Relaxed surfaces of ScPt3 (Pm-3m)

Miller indices refer to the conventional cell with roughly a = 3.9 Å. A slab's termination, or an adsorbate's site, needn't be the most stable one. Unless it was free, the lattice is the bulk crystal's, which may come from another functional.

A (111) slab (21 Pt and 7 Sc atoms), relaxed in PBEsol:
28
Lattice="5.5883 0 0 2.7941 4.8396 0 0 0 28.5884" pbc="T T F"
Sc 5.588 3.226 7.417
Pt 1.418 0.818 7.49
Pt 4.171 0.818 7.49
Pt 2.794 3.203 7.49
Sc 2.794 1.613 9.7
Pt 5.588 1.619 9.744
Pt 4.196 4.03 9.744
Pt 6.981 4.03 9.744
Sc 0 0 12.024
Pt 2.794 0 12.018
Pt 1.397 2.42 12.018
Pt 4.191 2.42 12.018
Pt 1.397 0.807 14.294
Pt 4.191 0.807 14.294
Pt 2.794 3.226 14.294
Sc 5.588 3.226 14.294
Sc 2.794 1.613 16.565
Pt 5.588 1.613 16.57
Pt 4.191 4.033 16.57
Pt 6.985 4.033 16.57
Pt 4.196 2.423 18.844
Pt 6.981 2.423 18.844
Pt 5.588 4.834 18.844
Sc 0 0 18.889
Pt 1.377 0.795 21.098
Pt 4.212 0.795 21.098
Pt 2.794 3.25 21.098
Sc 5.588 3.226 21.171

A (110) slab (36 Pt and 12 Sc atoms), relaxed in PBEsol:
48
Lattice="5.5883 0 0 0 7.903 0 0 0 31.6648" pbc="T T F"
Pt 1.383 5.927 7.607
Pt 4.206 5.927 7.607
Pt 2.794 0.027 8.918
Pt 2.794 3.924 8.918
Sc 0 3.961 8.854
Sc 0 7.894 8.854
Pt 1.393 1.976 10.156
Pt 4.195 1.976 10.156
Pt 1.389 5.927 10.286
Pt 4.199 5.927 10.286
Pt 0 0.029 11.626
Sc 2.794 0.031 11.645
Pt 0 3.922 11.626
Sc 2.794 3.921 11.645
Pt 1.399 5.927 13.024
Pt 4.19 5.927 13.024
Pt 1.389 1.976 13.052
Pt 4.199 1.976 13.052
Sc 0 0.002 14.439
Pt 2.794 0.003 14.436
Sc 0 3.949 14.439
Pt 2.794 3.949 14.436
Pt 1.394 5.927 15.813
Pt 4.194 5.927 15.813
Pt 1.4 1.976 15.851
Pt 4.188 1.976 15.851
Pt 0 3.954 17.229
Sc 2.794 3.954 17.226
Pt 0 7.9 17.229
Sc 2.794 7.901 17.226
Pt 1.395 1.976 18.64
Pt 4.193 1.976 18.64
Pt 1.405 5.927 18.613
Pt 4.183 5.927 18.613
Sc 0 3.982 20.02
Pt 2.794 3.981 20.038
Sc 0 7.872 20.02
Pt 2.794 7.874 20.038
Pt 1.405 1.976 21.379
Pt 4.184 1.976 21.379
Pt 1.401 5.927 21.508
Pt 4.187 5.927 21.508
Pt 0 3.979 22.747
Pt 0 7.876 22.747
Sc 2.794 0.009 22.811
Sc 2.794 3.942 22.811
Pt 1.412 1.976 24.058
Pt 4.177 1.976 24.058

A (221) slab (48 Pt and 16 Sc atoms), relaxed in PBEsol:
64
Lattice="5.5883 0 0 0 16.7648 0 0 0 25.4374" pbc="T T F"
Pt 0 15.711 7.638
Sc 2.794 15.732 7.55
Pt 1.411 5.047 8.201
Pt 4.178 5.047 8.201
Pt 1.388 13.479 8.172
Pt 4.2 13.479 8.172
Sc 0 11.165 8.744
Pt 0 2.731 8.809
Sc 2.794 2.791 8.763
Pt 2.794 11.173 8.818
Pt 1.412 0.491 9.348
Pt 4.177 0.491 9.348
Pt 1.413 8.916 9.432
Pt 4.175 8.916 9.432
Pt 0 6.595 10.026
Sc 2.794 6.557 9.991
Sc 0 14.892 10.11
Pt 2.794 14.927 10.118
Pt 1.4 4.204 10.742
Pt 4.189 4.204 10.742
Pt 1.391 12.577 10.782
Pt 4.197 12.577 10.782
Sc 0 1.845 11.378
Pt 2.794 1.846 11.378
Sc 2.794 10.238 11.369
Pt 0 10.257 11.419
Pt 1.391 7.913 12.045
Pt 4.197 7.913 12.045
Pt 1.406 16.298 12.101
Pt 4.182 16.298 12.101
Sc 0 5.603 12.671
Pt 2.794 5.597 12.682
Pt 0 13.962 12.755
Sc 2.794 13.956 12.766
Pt 1.388 3.261 13.336
Pt 4.201 3.261 13.336
Pt 1.403 11.646 13.393
Pt 4.185 11.646 13.393
Pt 2.794 9.302 14.019
Pt 0 0.949 14.059
Sc 2.794 0.95 14.06
Sc 0 9.321 14.069
Pt 1.403 6.982 14.656
Pt 4.186 6.982 14.656
Pt 1.395 15.355 14.696
Pt 4.194 15.355 14.696
Pt 0 4.632 15.319
Sc 2.794 4.667 15.328
Sc 0 13.002 15.446
Pt 2.794 12.964 15.411
Pt 1.381 10.643 16.006
Pt 4.207 10.643 16.006
Pt 1.383 2.303 16.09
Pt 4.206 2.303 16.09
Pt 2.794 0.063 16.628
Pt 0 8.386 16.619
Sc 0 0.003 16.674
Sc 2.794 8.394 16.693
Pt 1.383 14.512 17.237
Pt 4.205 14.512 17.237
Pt 1.406 6.08 17.265
Pt 4.182 6.08 17.265
Pt 2.794 3.848 17.799
Sc 0 3.827 17.887

A (211) slab (42 Pt and 14 Sc atoms), relaxed in PBEsol:
56
Lattice="5.5883 0 0 0 13.6884 0 0 0 26.1924" pbc="T T F"
Sc 2.794 11.425 7.57
Pt 0 11.566 7.61
Pt 1.44 0.063 8.313
Pt 4.149 0.063 8.313
Pt 1.423 6.895 8.409
Pt 4.165 6.895 8.409
Sc 0 2.327 9.02
Sc 0 9.134 8.972
Pt 2.794 9.15 8.975
Pt 2.794 2.26 9.077
Pt 1.383 4.545 9.813
Pt 4.206 4.545 9.813
Pt 1.404 11.369 9.905
Pt 4.184 11.369 9.905
Pt 0 0.01 10.689
Sc 2.794 0.017 10.659
Pt 0 6.826 10.702
Sc 2.794 6.849 10.691
Pt 1.385 2.303 11.471
Pt 4.203 2.303 11.471
Pt 1.39 9.128 11.5
Pt 4.198 9.128 11.5
Sc 0 4.558 12.237
Pt 2.794 4.559 12.274
Sc 0 11.41 12.321
Pt 2.794 11.403 12.305
Pt 1.397 0 13.096
Pt 4.191 0 13.096
Pt 1.397 6.844 13.096
Pt 4.191 6.844 13.096
Pt 0 2.285 13.888
Sc 2.794 2.279 13.871
Pt 0 9.129 13.918
Sc 2.794 9.13 13.956
Pt 1.404 4.56 14.692
Pt 4.185 4.56 14.692
Pt 1.409 11.385 14.721
Pt 4.179 11.385 14.721
Sc 0 6.839 15.501
Pt 2.794 6.863 15.49
Sc 0 13.671 15.534
Pt 2.794 13.678 15.504
Pt 1.39 2.319 16.287
Pt 4.198 2.319 16.287
Pt 1.411 9.143 16.38
Pt 4.177 9.143 16.38
Pt 0 11.429 17.115
Pt 0 4.538 17.217
Sc 2.794 4.554 17.22
Sc 2.794 11.362 17.172
Pt 1.371 6.793 17.783
Pt 4.217 6.793 17.783
Pt 1.355 13.626 17.88
Pt 4.234 13.626 17.88
Pt 2.794 2.123 18.582
Sc 0 2.264 18.623
